Relaxed structures: CdY on amorphous HfO2

The learned potential PET-MAD made the oxide and the electrode by melting and quenching. DFT then relaxed the atoms toward forces of 0.1 eV/Å.

A periodic stack of oxide and electrode (Cd22Hf42O84Y22), relaxed in r2SCAN:
170
Lattice="10.5 0 0 0 10.5 0 0 0 26.3767" pbc="T T T"
O 8.932 2.71 0.097
Hf 4.053 5.44 0.162
Hf 5.507 10.344 0.293
O 1.344 1.867 0.796
O 7.085 8.884 0.833
Hf 7.02 6.724 0.927
O 0.254 7.408 1.072
O 0.719 4.341 1.458
O 5.654 5.385 1.529
O 9.137 0.405 1.578
O 3.517 3.992 1.59
O 3.306 6.6 1.758
O 4.706 9.176 1.761
O 1.935 9.566 1.774
Hf 10.456 9.275 1.934
O 6.146 0.837 2.067
O 8.691 6.148 2.171
Hf 2.036 2.936 2.418
Hf 0.165 5.918 2.478
Hf 3.215 8.421 2.83
O 6.585 7.321 2.875
Hf 6.781 9.315 2.893
Hf 4.351 5.235 3.151
O 8.838 8.602 3.207
O 3.014 1.388 3.325
Hf 9.12 1.481 3.373
O 1.243 7.38 3.483
Hf 5.016 1.483 3.589
O 0.375 2.6 3.587
O 0.067 10.352 3.712
O 5.237 3.53 3.842
O 2.533 4.483 3.935
O 8.102 2.99 4.166
Hf 8.245 6.778 4.151
O 5.235 10.012 4.179
O 7.803 0.175 4.262
O 9.832 5.308 4.28
O 4.201 6.96 4.316
O 2.511 9.336 4.633
Hf 1.549 0.668 4.952
O 6.805 5.634 5.015
O 7.055 8.279 5.267
Hf 9.789 3.534 5.398
Hf 9.21 9.663 5.42
O 9.938 1.384 5.476
O 5.833 1.672 5.468
O 9.758 7.701 5.458
Hf 1.298 7.832 5.455
Hf 6.456 3.66 5.67
O 2.5 2.174 5.784
Hf 2.675 4.117 5.976
Hf 5.446 6.95 5.956
Hf 6.19 10.207 6.051
O 4.635 4.855 6.228
O 2.051 6.338 6.449
O 0.664 9.716 6.366
O 0.74 4.105 6.639
O 8.293 3.82 6.661
O 4.882 8.767 6.694
O 8.038 10.137 6.971
Cd 5.62 1.716 8.443
Y 1.165 5.461 8.361
Y 0.784 9.91 8.619
Y 4.751 4.62 8.668
Y 4.317 9.293 8.744
Y 8.075 4.063 8.808
Cd 2.858 1.895 8.947
Cd 6.658 7.02 9.109
Y 7.899 10.347 9.179
Cd 9.394 7.457 9.595
Cd 0.04 2.158 9.712
Cd 1.618 7.606 10.673
Cd 10.101 5.031 11.235
Y 2.42 3.895 11.379
Y 4.475 6.928 11.381
Cd 5.978 9.632 11.611
Cd 7.151 5.114 11.714
Cd 9.921 9.929 11.653
Y 2.665 10.479 11.748
Y 5.795 2.289 11.793
Y 9.39 2.385 12.507
Y 9.672 7.207 13.318
Cd 2.311 7.311 13.5
Cd 4.439 4.784 13.627
Cd 6.426 7.301 13.898
Y 7.712 10.275 14.138
Cd 3.675 1.996 14.228
Y 1.421 4.396 14.633
Y 0.831 0.023 14.673
Y 7.334 4.219 14.821
Y 4.092 9.488 14.909
Cd 9.313 2.031 15.908
Cd 4.039 6.499 15.94
Cd 0.942 7.526 16.017
Cd 8.542 6.83 16.116
Cd 6.311 8.522 16.721
Cd 4.133 3.834 16.758
Y 6.061 1.428 16.901
Cd 1.814 2.119 17.346
Y 9.113 9.642 17.365
Y 10.079 4.596 17.502
Cd 1.669 9.764 17.775
Y 6.553 5.608 18.345
Y 4.132 8.013 18.854
O 5.821 1.373 19.144
O 8.569 10.127 19.512
Hf 4.328 2.687 19.561
O 0.14 4.731 19.694
O 7.756 6.304 20.135
O 5.141 6.369 20.071
O 3.084 4.307 20.183
O 5.691 8.835 20.157
Hf 6.744 0.023 20.326
Hf 1.376 3.164 20.255
Hf 10.372 10.272 20.464
O 10.455 1.768 20.722
O 3.037 1.748 20.768
O 5.591 3.751 20.919
Hf 9.453 5.708 21.028
O 1.772 9.867 21.104
O 10.151 8.165 21.183
Hf 6.546 7.425 21.391
Hf 4.176 5.287 21.555
O 7.524 1.358 21.676
O 8.839 3.89 21.702
Hf 1.633 7.948 21.837
O 5.252 0.275 21.948
Hf 3.295 0.237 22.13
O 7.37 9.219 22.137
Hf 7.008 3.199 22.215
O 2.498 6.162 22.22
O 1.213 3.294 22.332
O 9.9 0.051 22.469
O 8.204 6.794 22.644
O 0.069 5.906 22.699
O 3.353 8.75 22.715
Hf 10.012 2.124 22.808
O 5.22 6.792 22.766
O 3.7 4.084 23.184
Hf 9.232 8.649 23.162
Hf 6.749 0.34 23.545
Hf 1.663 4.856 23.624
O 0.788 8.422 23.608
O 5.757 2.235 23.691
O 7.272 4.452 23.774
O 2.793 1.023 23.896
O 8.243 2 23.939
O 10.088 3.804 24.162
Hf 8.998 5.64 24.27
Hf 4.242 7.912 24.38
O 8.319 9.9 24.492
Hf 3.966 2.647 24.613
O 5.427 9.597 24.668
O 0.267 1.436 24.866
O 9.357 7.519 24.91
O 2.857 6.409 24.999
O 2.292 3.646 25.28
O 0.47 5.601 25.346
Hf 7.169 3.304 25.429
Hf 0.919 7.636 25.529
O 2.687 8.939 25.48
Hf 1.964 0.334 25.823
O 6.899 1.119 25.821
O 5.186 3.8 25.776
O 5.361 6.91 25.844
Hf 9.048 0.683 25.89
O 7.912 5.245 26.027
Hf 0.34 3.392 26.052
O 3.899 1.061 26.207
O 0.151 9.714 26.208

A periodic stack of oxide and electrode (Cd22Hf42O84Y22), relaxed in r2SCAN:
170
Lattice="10.5 0 0 0 10.5 0 0 0 25.3101" pbc="T T T"
O 9.38 7.622 0.214
O 6.7 8.674 0.168
O 0.762 0.768 0.289
Hf 5.358 2.861 0.339
O 4.54 0.964 0.435
Hf 7.61 10.461 0.38
O 7.145 1.879 0.794
Hf 2.58 7.208 0.836
O 3.887 8.793 0.753
O 1.124 5.611 0.988
O 9.258 10.029 1.483
O 6.911 6.697 1.74
O 4.065 2.908 1.931
O 9.541 3.106 1.924
O 6.224 4.025 1.9
O 4.158 6.521 1.873
Hf 5.507 8.249 1.887
O 2.484 0.281 2.033
Hf 9.957 8.038 2.124
Hf 0.116 1.178 2.205
O 1.473 8.205 2.218
O 6.375 10.154 2.157
Hf 4.358 0.832 2.595
Hf 0.355 4.55 2.648
O 9.467 6.1 2.599
Hf 7.675 2.841 2.817
Hf 4.506 4.751 2.852
O 1.256 2.666 3.016
O 8.742 1.204 3.424
O 8.545 8.38 3.411
O 2.369 4.999 3.463
O 4.146 9.365 3.458
Hf 7.604 6.399 3.687
O 0.556 0.085 3.835
O 6.254 8.091 3.845
O 6.131 1.498 3.929
Hf 2.055 9.185 3.978
Hf 7.639 10.09 3.997
O 8.096 4.327 4.073
O 5.711 5.639 4.201
O 3.454 1.304 4.4
O 4.364 3.637 4.511
O 0.5 7.698 4.475
Hf 2.399 3.107 4.629
O 0.268 4.552 4.73
O 3.062 7.604 5.028
Hf 4.906 8.414 5.32
Hf 1.556 6.137 5.424
O 8.28 6.728 5.578
O 9.07 9.889 5.601
O 6.463 10.006 5.659
Hf 5.099 1.128 5.787
Hf 0.243 0.639 5.938
Hf 9.08 4.722 6.019
O 1.489 9.645 5.956
Hf 4.987 4.835 6.066
O 1.593 2.146 6.188
O 2.779 4.663 6.252
Hf 9.858 7.828 6.356
O 4.062 9.955 6.375
O 5.302 6.88 6.489
O 6.935 4.558 6.636
O 4.704 2.798 6.877
O 1.263 7.247 7.257
Y 7.933 10.318 7.503
Y 7.075 6.578 7.798
Y 2.522 9.037 7.802
Y 2.681 3.032 8.033
Cd 9.742 2.847 8.182
Y 6.581 3.103 8.339
Y 0.171 5.891 8.703
Cd 0.257 0.302 8.997
Cd 5.483 0.419 9.237
Cd 4.474 5.514 9.21
Cd 4.923 8.276 9.986
Y 7.903 8.21 10.467
Cd 8.084 0.971 10.734
Cd 7.802 4.817 10.708
Cd 4.692 2.961 10.751
Cd 2.295 4.733 10.968
Y 3.101 0.299 11.102
Y 0.217 2.487 11.355
Cd 2.666 7.553 11.519
Y 0.125 9.129 11.565
Cd 10.29 6.004 11.697
Y 5.199 5.878 12.279
Cd 6.176 9.421 12.83
Cd 3.228 2.777 13.164
Y 6.362 2.178 13.281
Cd 9.033 4.039 13.477
Y 8.292 7.188 13.696
Y 9.249 0.413 13.874
Y 2.344 9.666 14.176
Y 1.419 5.939 14.299
Cd 1.072 2.65 14.872
Cd 6.586 4.941 14.892
Cd 4.86 7.553 14.876
Cd 3.767 4.357 15.679
Cd 10.336 8.491 15.66
Cd 3.55 1.271 15.942
Y 6.816 9.859 16.139
Y 8.846 2.942 16.275
Cd 9.243 5.924 16.447
Cd 5.91 2.595 16.538
Y 0.597 0.475 17.29
Y 3.457 8.735 17.415
Y 5.937 6.22 17.71
Y 1.458 4.192 17.837
O 9.436 1.837 18.191
O 7.253 10.082 18.291
O 1.766 2.127 18.749
Hf 3.729 1.437 18.884
Hf 7.543 1.43 19.077
O 5.592 2.188 19.08
O 4.459 7.577 19.128
O 4.29 10.064 19.055
Hf 8.63 5.182 19.294
O 5.046 5.016 19.388
O 7.184 7.057 19.408
O 0.496 10.39 19.525
O 2.128 5.28 19.647
Hf 6.013 9.056 19.585
O 10.438 4.019 19.73
O 7.531 3.605 19.844
Hf 0.126 1.963 20.023
O 9.84 6.927 20.061
Hf 3.731 6.209 20.366
Hf 5.58 3.528 20.614
Hf 0.259 8.768 20.582
O 6.593 0.302 20.674
O 8.883 1.283 20.711
O 3.771 2.209 20.858
O 1.883 7.448 20.946
Hf 0.599 5.571 21.033
Hf 7.87 7.056 21.356
O 6.248 8.383 21.561
O 9.049 8.811 21.645
O 4.041 4.506 21.719
O 9.046 5.19 21.657
O 0.968 2.051 21.845
O 6.483 5.384 22.045
O 4.12 7.032 22.242
Hf 7.629 0.928 22.309
O 6.546 2.648 22.303
O 0.89 9.389 22.426
Hf 2.796 2.868 22.503
O 1.555 4.567 22.514
Hf 7.944 4.118 23.014
O 0.367 6.823 22.993
Hf 2.382 7.94 22.974
O 8.935 2.38 23.184
Hf 4.811 5.352 23.423
O 7.94 7.554 23.446
Hf 5.655 8.673 23.482
O 3.767 9.341 23.514
O 2.426 1.274 23.734
Hf 9.817 8.533 23.673
O 6.551 10.494 23.745
Hf 0.26 1.511 23.783
O 9.136 10.463 23.985
O 4.066 3.548 24.151
O 2.749 6.274 24.307
Hf 0.637 5.175 24.353
O 6.51 4.515 24.533
O 9.05 5.135 24.464
O 5.578 6.875 24.469
O 0.657 3.258 24.556
O 1.526 8.611 24.814
Hf 7.56 6.488 25.164
Hf 2.741 10.454 25.279

A periodic stack of oxide and electrode (Cd22Hf42O84Y22), relaxed in r2SCAN:
170
Lattice="10.5 0 0 0 10.5 0 0 0 24.832" pbc="T T T"
Hf 1.045 4.269 0.353
Hf 6.216 9.071 0.422
O 7.677 2.474 0.478
O 9.662 5.168 0.505
O 7.159 5.122 0.795
O 10.325 2.604 0.858
O 4.629 2.358 0.96
O 7.643 7.603 1.088
O 4.442 10.222 1.142
O 4.455 6.02 1.216
O 10.058 9.056 1.189
Hf 0.275 0.621 1.407
O 1.608 5.916 1.486
Hf 6.419 1.345 1.584
Hf 1.08 7.835 1.747
O 2.095 9.6 1.684
O 2.52 3.713 1.768
Hf 8.573 3.806 1.77
O 7.382 10.091 1.831
Hf 6.313 6.322 2.227
O 5.41 8.199 2.184
O 1.459 1.516 2.695
Hf 3.426 2.136 2.664
Hf 3.141 5.399 2.835
Hf 8.701 8.842 2.788
O 7.895 2.085 2.949
Hf 3.883 9.26 2.968
O 9.879 4.535 3.092
O 5.319 1.237 3.313
O 7.259 4.684 3.312
O 2.607 7.63 3.276
O 10.07 10.438 3.274
O 10.353 7.456 3.379
O 7.697 7.237 3.637
O 4.97 5.943 3.778
O 3.916 3.603 3.964
O 3.093 0.498 4.091
Hf 9.027 5.723 4.36
O 7.891 9.707 4.467
Hf 0.957 0.605 4.596
O 2.132 5.433 4.625
O 4.818 9.255 4.749
Hf 7.834 1.183 4.766
Hf 5.934 4.543 4.907
Hf 1.375 7.301 5.199
Hf 4.844 0.827 5.323
O 1.333 2.48 5.319
O 6.338 2.572 5.48
Y 6.579 8.284 5.531
O 1.41 9.343 5.532
O 9.626 1.276 5.602
O 7.132 5.94 5.749
O 9.029 4.201 5.826
Hf 2.704 3.834 5.9
O 10.123 6.622 5.855
O 3.807 2.176 6.39
O 4.587 4.787 6.491
Hf 10.255 2.929 6.685
O 2.728 7.217 6.763
O 1.166 4.355 7.083
Y 8.526 5.801 7.473
Y 2.554 9.306 7.701
Y 5.444 2.888 7.774
Hf 4.124 6.237 7.905
Cd 6.138 10.355 7.916
Cd 8.934 8.993 8.114
Cd 0.373 0.784 8.877
Y 1.083 5.157 9.14
Cd 2.749 2.203 9.318
Cd 8.884 3.211 9.386
Y 6.464 7.849 9.748
Cd 6.522 4.731 9.885
Cd 3.19 7.496 10.416
Y 8.185 0.356 10.549
Y 0.266 8.452 10.598
Cd 8.973 5.977 10.84
Y 5.368 1.561 10.892
Cd 2.757 10.293 10.895
Y 3.682 4.615 11.067
Cd 0.694 2.998 11.313
Cd 6.339 6.078 12.494
Cd 10.49 0.367 12.637
Y 8.245 3.377 12.71
Y 4.723 8.78 12.97
Y 8.361 8.361 13.097
Y 0.675 5.752 13.206
Y 3.161 1.551 13.468
Cd 6.448 0.759 13.578
Cd 1.697 8.826 13.569
Cd 5.345 3.645 13.695
Cd 0.464 2.758 14.11
Cd 3.766 5.92 14.136
Cd 8.822 0.851 14.986
Cd 10.083 8.749 15.561
Cd 6.639 9.071 15.668
Y 6.796 5.925 15.772
Cd 9.883 6.108 16.077
Cd 4.139 10.415 16.06
Y 2.626 3.913 16.251
Y 1.255 0.59 16.442
Y 5.873 2.321 16.541
Y 9.585 3.354 16.634
Y 2.288 7.367 16.558
O 4.243 3.692 17.756
Y 8.595 10.315 17.829
O 1.089 3.093 17.878
O 6.397 5.779 17.959
O 3.944 7.566 17.963
O 0.443 0.202 18.475
Hf 4.367 5.71 18.577
O 1.228 7.13 18.619
O 6.225 2.418 18.759
Hf 7.417 4.168 18.904
Hf 0.96 5.178 18.864
O 9.174 8.481 18.864
Hf 4.601 9.109 19
O 6.61 9.884 19.128
Hf 7.522 7.377 19.181
O 9.612 3.8 19.303
Hf 0.617 8.859 19.331
O 8.822 1.195 19.579
Hf 0.353 1.969 19.564
O 2.647 9.454 19.629
Hf 4.133 2.875 19.672
O 2.776 4.732 19.844
O 2.472 1.79 19.871
O 5.519 7.336 19.933
O 5.477 4.565 20.032
O 8.134 5.717 20.1
Hf 6.886 1.048 20.194
O 4.841 1.232 20.611
O 7.513 3.244 20.976
O 0.48 5.779 20.967
O 7.622 8.209 21.093
Hf 3.002 0.192 21.24
O 4.627 9.358 21.177
O 0.815 0.663 21.33
O 0.64 3.23 21.294
O 10.445 8.585 21.268
Hf 9.368 4.427 21.394
O 3.988 3.526 21.836
O 7.426 0.279 21.957
Hf 6.101 4.45 21.958
Hf 2.158 4.561 22.005
Hf 5.787 8.016 21.963
O 2.85 6.501 22.235
Hf 8.816 9.157 22.454
Hf 1.067 7.433 22.582
O 2.211 9.212 22.563
O 7.945 5.28 22.72
O 5.405 6.173 22.827
O 9.269 2.889 22.906
Hf 0.365 1.636 22.981
O 3.602 0.827 23.207
O 5.987 2.948 23.269
O 0.832 5.355 23.412
Hf 7.666 1.694 23.453
O 7.221 8.327 23.538
O 9.334 0.336 23.625
O 1.825 2.907 23.626
O 9.752 7.646 23.567
Hf 4.028 2.68 23.859
O 4.654 8.44 23.94
O 3.328 4.606 24.064
Hf 3.794 6.512 24.176
Hf 8.354 6.33 24.409
Hf 2.924 9.76 24.446
O 6.438 0.426 24.486
O 1.314 0.513 24.521
O 2.108 7.756 24.6

A periodic stack of oxide and electrode (Cd22Hf42O84Y22), relaxed in r2SCAN:
170
Lattice="10.5 0 0 0 10.5 0 0 0 25.9813" pbc="T T T"
Hf 5.728 4.435 0.104
O 4.961 0.515 0.154
Hf 3.551 7.126 0.23
Hf 3.412 1.975 0.406
Hf 7.439 7.18 0.432
O 1.372 1.393 0.71
O 9.277 6.097 0.766
O 7.333 10.131 0.883
O 5.526 7.776 1.044
O 9.762 2.936 1.092
O 1.745 6.508 1.113
O 3.294 8.928 1.267
O 4.198 5.501 1.362
Hf 7.221 1.773 1.462
O 0.768 9.376 1.474
O 5.263 2.918 1.557
O 6.876 5.419 1.56
Hf 5.228 9.714 1.72
Hf 9.261 9.397 1.836
O 2.59 3.176 2.013
Hf 9.018 4.708 2.121
O 3.541 0.822 2.352
O 7.952 7.906 2.355
O 8.967 0.715 2.567
Hf 0.619 2.44 2.591
O 7.8 3.16 2.692
O 0.445 4.498 2.724
Hf 2.472 5.18 2.703
O 6.106 0.847 2.869
Hf 2.255 9.848 2.872
Hf 5.457 5.493 3.184
Hf 4.255 2.732 3.518
O 0.987 0.719 3.618
O 4.826 9.262 3.646
O 9.966 8.833 3.75
O 3.69 6.397 3.829
O 8.349 5.426 3.891
O 9.828 2.579 4.321
O 5.893 3.87 4.309
Hf 7.931 7.515 4.365
O 2.68 3.747 4.491
Hf 9.397 0.497 4.609
O 2.338 8.789 4.594
O 6.035 6.969 4.712
O 7.713 9.509 4.742
Hf 6.04 0.166 4.843
Hf 7.964 3.498 4.834
O 1.154 6.248 4.789
O 7.65 1.528 5.156
O 4.56 1.552 5.205
Hf 4.226 7.96 5.204
Hf 0.522 8.105 5.397
Hf 2.323 5.114 5.899
O 9.155 7.166 5.882
O 10.354 10.018 6.115
O 4.939 9.56 6.219
O 8.518 4.265 6.638
O 3.309 6.768 6.592
Y 4.298 0.969 7.336
O 0.928 4.809 7.295
Hf 9.662 5.823 7.402
O 0.613 7.65 7.428
Cd 4.645 4.197 7.845
Y 10.379 9.685 8.27
Cd 7.209 0.284 8.37
Y 7.659 3.367 8.614
Y 2.354 6.945 8.696
Cd 6.959 6.404 9.039
Y 1.169 3.624 9.254
Cd 2.654 9.911 9.361
Cd 5.187 8.562 9.483
Cd 9.578 1.714 10.622
Cd 5.168 0.701 10.85
Y 4.39 3.706 10.757
Y 7.877 9.07 10.83
Y 9.341 5.613 10.865
Cd 0.421 8.415 11.244
Cd 1.935 1.179 11.348
Cd 2.01 5.663 11.608
Y 6.175 6.497 12.224
Y 3.395 8.692 12.168
Y 7.203 2.826 12.562
Cd 9.022 0.378 13.295
Y 0.647 3.117 13.339
Cd 6.259 9.721 13.429
Y 3.855 1.403 13.755
Y 9.014 7.67 13.902
Y 3.993 5.007 13.989
Cd 1.168 10.183 13.99
Cd 1.582 7.032 14.206
Cd 8.759 4.617 14.691
Cd 6.375 6.543 15.448
Y 4.081 8.746 15.539
Cd 6.334 1.898 15.606
Y 9.341 1.58 16.235
Cd 7.353 9.444 16.21
Cd 3.519 3.131 16.372
Cd 1.896 0.821 16.738
Y 0.473 8.577 16.77
Y 1.042 4.992 16.959
Cd 3.847 6.056 16.977
Cd 8.715 6.266 17.155
Y 4.828 0.744 18.027
Y 6.175 4.224 18.019
O 9.304 1.433 18.378
Y 6.082 7.707 18.576
O 0.245 8.812 18.988
O 1.366 5.101 19.15
Hf 0.172 0.288 19.332
O 5.735 2.242 19.545
O 7.844 3.771 19.572
Hf 7.8 1.829 19.674
Hf 0.064 6.873 19.652
O 5.838 5.627 19.802
Hf 3.431 6.007 19.885
O 4.289 7.816 19.992
O 6.354 9.496 20.023
O 3.822 0.548 20.06
O 8.63 7.46 20.278
O 3.403 4.052 20.443
O 8.855 10.484 20.458
O 10.253 2.339 20.724
Hf 1.237 3.713 20.653
Hf 7.707 5.515 20.661
O 9.914 5.221 20.925
O 1.731 6.95 20.892
Hf 4.51 9.451 21.013
Hf 4.377 2.381 21.071
O 0.813 0.059 21.321
Hf 7.703 8.87 21.406
O 7.623 1.736 21.784
O 2.43 2.304 21.842
O 6.999 6.951 22.062
Hf 9.642 1.014 22.188
O 2.885 9.063 22.311
O 1.38 4.493 22.537
O 7.881 4.495 22.507
O 3.829 6.212 22.486
O 4.391 0.72 22.55
O 5.256 3.366 22.622
O 5.795 9.035 22.565
Hf 2.256 0.504 22.655
Hf 2.095 7.263 22.893
Hf 9.876 4.867 22.986
O 8.791 9.728 22.953
Hf 7.067 2.787 23.418
O 10.443 6.731 23.405
O 9.313 2.627 23.597
Hf 5.689 6.986 23.606
O 0.607 0.846 23.803
Hf 3.241 4.358 23.811
O 6.744 0.767 24.166
Hf 4.938 10.158 24.231
O 4.207 8.207 24.532
O 2.231 6 24.623
O 2.92 0.309 24.725
O 4.592 5.618 24.817
O 1.389 8.345 24.755
O 6.759 8.447 24.788
O 2.035 3.094 24.936
O 6.952 5.88 24.924
Hf 8.115 9.932 24.858
O 10.355 4.625 24.959
O 4.43 3.16 25.076
Hf 0.098 2.59 25.252
Hf 0.345 6.605 25.527
O 7.167 3.016 25.605
Hf 1.091 10.128 25.58
O 9.652 0.44 25.749
O 9.204 8.364 25.881

A periodic stack of oxide and electrode (Cd22Hf42O84Y22), relaxed in r2SCAN:
170
Lattice="10.5 0 0 0 10.5 0 0 0 25.6371" pbc="T T T"
Hf 1.283 1.963 0.348
Hf 7.892 1.845 0.546
Hf 10.333 9.404 0.451
Hf 4.603 0.274 0.593
O 9.799 2.812 0.645
O 5.854 2.092 0.654
O 7.715 5.728 0.874
O 1.076 0.196 1.091
O 8.713 0.094 1.202
O 8.944 8.035 1.348
O 2.915 6.54 1.639
O 5.551 4.638 1.775
O 10.326 5.099 1.793
O 0.845 8.189 1.752
O 3.961 9.411 1.947
O 6.584 7.804 2.092
O 6.197 0.197 2.21
O 1.293 2.516 2.287
O 7.836 2.873 2.375
O 4.026 1.383 2.593
Hf 7.692 9.388 2.587
Hf 5.679 2.795 2.673
Hf 2.618 8.187 2.743
Hf 6.769 5.895 2.777
Hf 10.095 6.939 2.777
Hf 9.964 3.335 2.907
O 8.629 5.722 3.608
O 1.918 10.12 3.68
Hf 4.843 10.301 3.787
O 9.47 1.251 3.864
Hf 2.459 2.128 3.929
O 9.236 8.716 3.929
O 3.981 3.437 3.955
O 1.121 7.152 4.106
O 6.361 4.338 4.202
O 4.08 8.322 4.325
O 0.963 3.636 4.357
O 6.697 9.548 4.408
O 6.075 1.701 4.482
Hf 0.227 10.301 4.609
O 9.065 3.508 4.921
O 6.653 6.804 4.882
Hf 8.022 1.664 5.278
O 1.232 1.391 5.601
Hf 7.843 5.055 5.572
Hf 5.003 3.265 5.682
Hf 4.816 7.207 5.837
Hf 7.828 8.422 5.797
O 8.609 10.356 6.043
O 9.126 6.792 6.152
Hf 0.967 7.209 6.166
Hf 0.241 3.319 6.254
O 0.562 9.197 6.253
O 6.972 3.239 6.449
O 4.827 5.237 6.371
O 3.079 3.187 6.583
O 2.899 7.078 6.59
O 0.85 5.221 6.774
O 5.995 8.398 6.894
Y 2.813 1.243 7.408
Y 2.979 5.071 7.691
Y 9.82 10.097 7.92
Y 9.561 5.949 8.334
Y 7.72 3.169 8.506
Y 6.095 8.888 9.027
Cd 0.313 2.32 9.054
Cd 1.241 7.806 9.347
Cd 5.309 1.284 9.619
Cd 6.644 5.878 9.888
Cd 8.126 0.645 10.304
Cd 4.542 3.897 10.338
Cd 3.745 6.601 10.584
Cd 0.849 10.373 10.87
Y 1.461 4.438 11.009
Y 8.729 8.241 11.114
Cd 3.779 9.415 11.201
Cd 9.154 5.348 11.595
Cd 9.666 2.355 11.882
Y 3.227 1.722 12.191
Cd 5.811 7.418 12.432
Y 1.333 7.512 12.39
Y 6.774 3.797 12.65
Y 6.531 0.075 12.811
Y 3.437 5.136 13.802
Y 10.414 10.427 13.919
Y 10.437 4.478 14.356
Y 3.721 9.388 14.531
Y 8.067 7.335 14.569
Cd 8.279 1.953 14.921
Cd 2.033 2.252 15.021
Y 5.101 2.151 15.148
Cd 1.099 7.554 15.405
Cd 5.252 6.754 15.735
Cd 6.593 9.757 16.013
Cd 7.502 4.491 16.07
Cd 1.8 10.412 16.66
Cd 2.207 4.512 16.883
Cd 9.87 5.967 17.05
Y 9.514 9.251 17.43
Cd 4.985 4.243 17.48
Y 10.169 2.715 17.905
Y 4.38 0.996 18.432
Y 2.473 7.258 18.444
Hf 6.599 7.38 18.685
O 8.215 2.199 18.804
O 8.616 7.811 18.853
O 4.555 7.9 18.967
O 1.42 2.156 19.149
O 0.846 8.562 19.407
O 9.544 10.417 19.461
Hf 1.321 0.127 19.588
Hf 7.502 3.958 19.56
O 9.516 4.458 19.552
O 6.542 5.76 19.848
O 5.816 0.242 20.027
Hf 2.514 3.696 20.042
O 3.278 10.245 19.975
O 3.985 2.411 20.148
O 2.547 5.851 20.146
Hf 7.805 0.901 20.388
O 6.629 8.188 20.527
Hf 9.569 8.59 20.58
O 6.526 2.7 20.846
Hf 4.705 8.89 20.754
O 0.928 3.534 21.359
O 0.98 0.636 21.535
Hf 9.939 4.949 21.5
O 7.954 4.587 21.573
Hf 4.997 1.398 21.683
O 8.926 2.063 21.66
O 8.994 6.914 21.679
O 8.365 9.831 21.664
Hf 6.862 6.404 21.931
O 4.836 7.014 21.952
Hf 2.903 6.207 22.105
O 3.279 4.271 22.231
O 3.084 8.604 22.172
O 0.354 8.794 22.163
O 0.874 6.142 22.395
O 5.34 9.919 22.529
Hf 0.146 2.137 22.594
O 3.15 1.311 22.756
Hf 7.406 2.995 22.93
Hf 1.902 9.976 23.146
O 6.264 5 23.292
Hf 7.293 10.089 23.334
O 5.409 2.516 23.369
O 9.677 3.882 23.38
O 6.795 7.955 23.357
Hf 10.256 7.457 23.578
Hf 3.467 2.979 23.902
Hf 4.69 8.252 23.901
O 3.135 6.785 24.128
O 0.687 1.021 24.177
O 8.023 1.293 24.185
O 8.613 6.351 24.304
O 8.886 8.968 24.484
O 1.006 8.755 24.566
O 3.551 9.712 24.67
O 1.682 3.726 24.837
O 7.651 3.652 25.022
O 0.493 6.145 25.083
O 4.067 4.46 25.194
O 6.135 9.573 25.196
Hf 6 4.875 25.331
O 5.579 6.859 25.277
Hf 9.449 4.803 25.439
Hf 7.458 7.662 25.46
O 3.264 1.71 25.553
Hf 2.428 5.668 25.588
